Relaxed structures from a DFT study of acetone adsorbed on bare NiAl(110)

They can include metastable forms and reference structures, such as a clean host or a free molecule. Learned potentials proposed many of the starting structures, and made any amorphous part.

A slab (Al32C3H6Ni32O), relaxed in r2SCAN+rVV10 with the first 32 atoms held:
74
Lattice="11.4299 0 0 -5.7149 8.0822 0 0 0 27" pbc="T T F"
Al 1.429 0 5
Al 4.286 0 5
Al 7.144 0 5
Al 10.001 0 5
Ni 0 2.021 5
Ni 2.857 2.021 5
Ni 5.715 2.021 5
Ni 8.572 2.021 5
Al -1.429 4.041 5
Al 1.429 4.041 5
Al 4.286 4.041 5
Al 7.144 4.041 5
Ni -2.857 6.062 5
Ni 0 6.062 5
Ni 2.857 6.062 5
Ni 5.715 6.062 5
Ni 0 0 7.021
Ni 2.857 0 7.021
Ni 5.715 0 7.021
Ni 8.572 0 7.021
Al -1.429 2.021 7.021
Al 1.429 2.021 7.021
Al 4.286 2.021 7.021
Al 7.144 2.021 7.021
Ni -2.857 4.041 7.021
Ni 0 4.041 7.021
Ni 2.857 4.041 7.021
Ni 5.715 4.041 7.021
Al -4.286 6.062 7.021
Al -1.429 6.062 7.021
Al 1.429 6.062 7.021
Al 4.286 6.062 7.021
Al 4.285 0.005 9.041
Al 10.003 0.003 9.041
Ni 0.003 2.023 9.015
Ni 2.854 2.022 9.014
Ni 5.716 2.021 9.009
Ni 8.572 2.019 9.008
Al -1.427 4.037 9.043
Al 1.432 4.043 9.033
Al 4.285 4.039 9.042
Al 7.139 4.044 9.031
Ni -0.02 6.064 9.037
Ni 2.861 6.062 9.005
Ni 5.711 6.062 9.007
Al -4.29 8.08 9.034
Al 1.433 8.081 9.032
Ni -2.836 6.062 9.057
Ni -0.003 0.005 10.946
Ni 2.849 0.002 10.929
Ni 5.724 0.001 10.929
Ni 8.574 0.004 10.946
Ni 0.008 4.043 10.935
Ni 2.859 4.037 10.947
Ni 5.714 4.037 10.946
Ni 8.56 4.037 10.923
Al -1.428 2.029 11.139
Al 1.427 2.021 11.142
Al 4.286 2.013 11.138
Al 7.143 2.02 11.134
Al 1.444 6.058 11.09
Al 4.285 6.062 11.133
Al 7.12 6.064 11.113
Al -1.418 6.062 11.335
O -1.705 6.052 13.232
H 0.478 7.435 13.799
H 0.841 5.755 14.112
C -1.192 6.261 14.341
C 0.243 6.601 14.474
H -3.059 5.865 15.291
H 0.524 6.839 15.498
C -2.053 6.183 15.55
H -2.083 7.169 16.025
H -1.608 5.503 16.281

A slab (Al32C3H6Ni32O), relaxed in r2SCAN+rVV10 with the first 32 atoms held:
74
Lattice="11.4299 0 0 -5.7149 8.0822 0 0 0 27" pbc="T T F"
Al 1.429 0 5
Al 4.286 0 5
Al 7.144 0 5
Al 10.001 0 5
Ni 0 2.021 5
Ni 2.857 2.021 5
Ni 5.715 2.021 5
Ni 8.572 2.021 5
Al -1.429 4.041 5
Al 1.429 4.041 5
Al 4.286 4.041 5
Al 7.144 4.041 5
Ni -2.857 6.062 5
Ni 0 6.062 5
Ni 2.857 6.062 5
Ni 5.715 6.062 5
Ni 0 0 7.021
Ni 2.857 0 7.021
Ni 5.715 0 7.021
Ni 8.572 0 7.021
Al -1.429 2.021 7.021
Al 1.429 2.021 7.021
Al 4.286 2.021 7.021
Al 7.144 2.021 7.021
Ni -2.857 4.041 7.021
Ni 0 4.041 7.021
Ni 2.857 4.041 7.021
Ni 5.715 4.041 7.021
Al -4.286 6.062 7.021
Al -1.429 6.062 7.021
Al 1.429 6.062 7.021
Al 4.286 6.062 7.021
Al 4.286 0.003 9.041
Al 7.14 -0.001 9.031
Al 10.001 0.005 9.042
Ni 0.001 2.022 9.01
Ni 2.855 2.022 9.012
Ni 5.718 2.019 9.012
Ni 8.57 2.02 9.013
Al -1.43 4.039 9.042
Al 1.425 4.043 9.033
Al 4.286 4.037 9.041
Al 7.148 4.043 9.032
Ni -2.854 6.062 9.007
Ni -0.005 6.062 9.004
Ni 2.878 6.062 9.036
Al -4.282 8.08 9.033
Ni 5.693 6.061 9.056
Ni 0.009 0.002 10.927
Ni 2.859 0.004 10.947
Ni 5.714 0.004 10.945
Ni 8.562 0 10.931
Ni -2.856 4.038 10.946
Ni -0.001 4.037 10.947
Ni 2.849 4.041 10.932
Ni 5.725 4.038 10.925
Al 1.429 2.021 11.136
Al 4.288 2.029 11.138
Al 7.145 2.02 11.141
Al 9.999 2.012 11.139
Al -4.264 6.06 11.114
Al -1.427 6.062 11.133
Al 1.414 6.062 11.085
Al 4.275 6.06 11.335
O 4.552 6.069 13.234
H 2.167 7.064 13.915
H 2.091 5.32 13.983
C 4.006 6.127 14.346
C 2.532 6.194 14.477
H 5.913 6.064 15.297
H 2.205 6.247 15.513
C 4.861 6.137 15.561
H 4.676 7.059 16.122
H 4.572 5.313 16.22

A slab (Al32C3H6Ni32O), relaxed in r2SCAN+rVV10 with the first 32 atoms held:
74
Lattice="11.4299 0 0 -5.7149 8.0822 0 0 0 27" pbc="T T F"
Al 1.429 0 5
Al 4.286 0 5
Al 7.144 0 5
Al 10.001 0 5
Ni 0 2.021 5
Ni 2.857 2.021 5
Ni 5.715 2.021 5
Ni 8.572 2.021 5
Al -1.429 4.041 5
Al 1.429 4.041 5
Al 4.286 4.041 5
Al 7.144 4.041 5
Ni -2.857 6.062 5
Ni 0 6.062 5
Ni 2.857 6.062 5
Ni 5.715 6.062 5
Ni 0 0 7.021
Ni 2.857 0 7.021
Ni 5.715 0 7.021
Ni 8.572 0 7.021
Al -1.429 2.021 7.021
Al 1.429 2.021 7.021
Al 4.286 2.021 7.021
Al 7.144 2.021 7.021
Ni -2.857 4.041 7.021
Ni 0 4.041 7.021
Ni 2.857 4.041 7.021
Ni 5.715 4.041 7.021
Al -4.286 6.062 7.021
Al -1.429 6.062 7.021
Al 1.429 6.062 7.021
Al 4.286 6.062 7.021
Al 4.287 0.002 9.041
Al 10.001 0.004 9.041
Ni 0.001 2.019 9.012
Ni 2.855 2.018 9.01
Ni 5.718 2.021 9.013
Ni 8.569 2.021 9.013
Al -1.429 4.038 9.042
Al 1.424 4.043 9.033
Al 4.287 4.036 9.042
Al 7.147 4.042 9.032
Ni -2.854 6.061 9.006
Ni -0.005 6.061 9.006
Ni 5.695 6.061 9.036
Al -4.283 8.08 9.034
Al 1.424 8.08 9.033
Ni 2.879 6.061 9.058
Ni 0.007 -0.001 10.933
Ni 2.859 0.003 10.947
Ni 5.713 0.003 10.946
Ni 8.562 0.003 10.926
Ni -0.002 4.036 10.947
Ni 2.846 4.037 10.925
Ni 5.724 4.042 10.932
Ni 8.572 4.037 10.946
Al 1.428 2.019 11.137
Al 4.288 2.028 11.138
Al 7.141 2.021 11.141
Al 9.999 2.012 11.139
Al -4.273 6.061 11.09
Al -1.431 6.061 11.133
Al 1.404 6.063 11.113
Al 4.295 6.063 11.335
O 4.002 6.032 13.23
H 6.416 5.127 13.966
H 6.416 6.874 14.001
C 4.532 5.987 14.35
C 6.005 5.991 14.505
H 2.608 5.905 15.266
H 6.316 5.968 15.547
C 3.657 5.921 15.55
H 3.908 5.031 16.135
H 3.862 6.78 16.195

A slab (Al32C3H6Ni32O), relaxed in rev-vdW-DF2 with the first 32 atoms held:
74
Lattice="11.5225 0 0 -5.7612 8.1476 0 0 0 27.2187" pbc="T T F"
Al 1.441 0 5.04
Al 4.321 0 5.04
Al 7.202 0 5.04
Al 10.082 0 5.04
Ni 0 2.037 5.04
Ni 2.88 2.037 5.04
Ni 5.761 2.037 5.04
Ni 8.641 2.037 5.04
Al -1.441 4.074 5.04
Al 1.441 4.074 5.04
Al 4.321 4.074 5.04
Al 7.202 4.074 5.04
Ni -2.88 6.111 5.04
Ni 0 6.111 5.04
Ni 2.88 6.111 5.04
Ni 5.761 6.111 5.04
Ni 0 0 7.078
Ni 2.88 0 7.078
Ni 5.761 0 7.078
Ni 8.641 0 7.078
Al -1.441 2.037 7.078
Al 1.441 2.037 7.078
Al 4.321 2.037 7.078
Al 7.202 2.037 7.078
Ni -2.88 4.074 7.078
Ni 0 4.074 7.078
Ni 2.88 4.074 7.078
Ni 5.761 4.074 7.078
Al -4.321 6.111 7.078
Al -1.441 6.111 7.078
Al 1.441 6.111 7.078
Al 4.321 6.111 7.078
Al 7.193 0.009 9.082
Al 10.09 0.008 9.083
Ni 0.005 2.037 9.066
Ni 2.881 1.995 9.073
Ni 5.758 2.038 9.07
Ni 8.639 2.056 9.065
Al -1.438 4.072 9.103
Al 7.199 4.074 9.103
Ni -2.879 6.098 9.092
Ni 0.037 6.085 9.106
Ni 2.881 6.128 9.138
Ni 5.723 6.082 9.101
Al -4.334 8.116 9.108
Al -1.426 8.119 9.104
Al 1.483 4.058 9.169
Al 4.276 4.057 9.168
Ni 8.642 0.088 10.937
Ni -0.031 4.07 11.02
Ni 5.792 4.073 11.017
Ni 8.642 4.067 11.034
Ni -2.878 8.074 11.011
Ni 0.037 8.109 11.029
Ni 5.72 8.108 11.03
Al 1.397 1.909 11.212
Al 4.368 1.914 11.218
Al -1.44 2.039 11.237
Al 7.195 2.036 11.245
Ni 2.875 3.718 11.238
Al 7.188 6.092 11.244
Al -1.425 6.093 11.252
Al 1.477 6.142 11.287
Al 4.281 6.135 11.286
O 2.88 5.784 12.571
C 2.868 4.399 13.099
H 0.69 4.415 13.393
H 5.04 4.393 13.422
C 1.622 4.206 13.946
C 4.101 4.188 13.96
H 4.142 3.146 14.309
H 1.565 3.166 14.301
H 4.054 4.85 14.847
H 1.662 4.874 14.828

A slab (Al32C3H6Ni32O), relaxed in vdW-DF2 with the first 32 atoms held:
74
Lattice="11.7522 0 0 -5.8761 8.3101 0 0 0 27.7614" pbc="T T F"
Al 1.469 0 5.141
Al 4.407 0 5.141
Al 7.346 0 5.141
Al 10.283 0 5.141
Ni 0 2.078 5.141
Ni 2.938 2.078 5.141
Ni 5.876 2.078 5.141
Ni 8.814 2.078 5.141
Al -1.469 4.155 5.141
Al 1.469 4.155 5.141
Al 4.407 4.155 5.141
Al 7.346 4.155 5.141
Ni -2.938 6.233 5.141
Ni 0 6.233 5.141
Ni 2.938 6.233 5.141
Ni 5.876 6.233 5.141
Ni 0 0 7.219
Ni 2.938 0 7.219
Ni 5.876 0 7.219
Ni 8.814 0 7.219
Al -1.469 2.078 7.219
Al 1.469 2.078 7.219
Al 4.407 2.078 7.219
Al 7.346 2.078 7.219
Ni -2.938 4.155 7.219
Ni 0 4.155 7.219
Ni 2.938 4.155 7.219
Ni 5.876 4.155 7.219
Al -4.407 6.233 7.219
Al -1.469 6.233 7.219
Al 1.469 6.233 7.219
Al 4.407 6.233 7.219
Ni 0.008 2.081 9.232
Ni 5.869 2.08 9.238
Ni 8.811 2.099 9.232
Al 7.334 0.013 9.264
Al 10.293 0.012 9.265
Ni 2.937 2.032 9.263
Al -1.471 4.153 9.284
Al 7.345 4.154 9.284
Ni -2.937 6.218 9.26
Ni 0.043 6.199 9.272
Ni 5.831 6.196 9.268
Ni 2.938 6.255 9.307
Al -4.425 8.271 9.299
Al -1.452 8.275 9.295
Al 1.529 4.135 9.392
Al 4.344 4.133 9.391
Ni 8.812 0.106 11.157
Ni -0.06 4.153 11.241
Ni 5.933 4.158 11.241
Ni -2.936 8.216 11.244
Ni 8.814 4.147 11.268
Ni 0.05 8.256 11.267
Ni 5.819 8.252 11.268
Al 1.384 1.908 11.449
Al 4.493 1.917 11.454
Al 7.341 2.079 11.477
Al 10.279 2.08 11.473
Al -1.453 6.211 11.489
Al 7.331 6.209 11.48
Al 1.504 6.274 11.51
Al 4.363 6.264 11.508
Ni 2.93 3.665 11.552
O 2.932 5.873 12.752
C 2.922 4.48 13.398
H 0.741 4.512 13.716
H 5.097 4.501 13.748
C 1.669 4.362 14.27
C 4.161 4.351 14.287
H 4.192 3.349 14.723
H 1.627 3.364 14.712
H 1.708 5.098 15.085
H 4.112 5.08 15.108
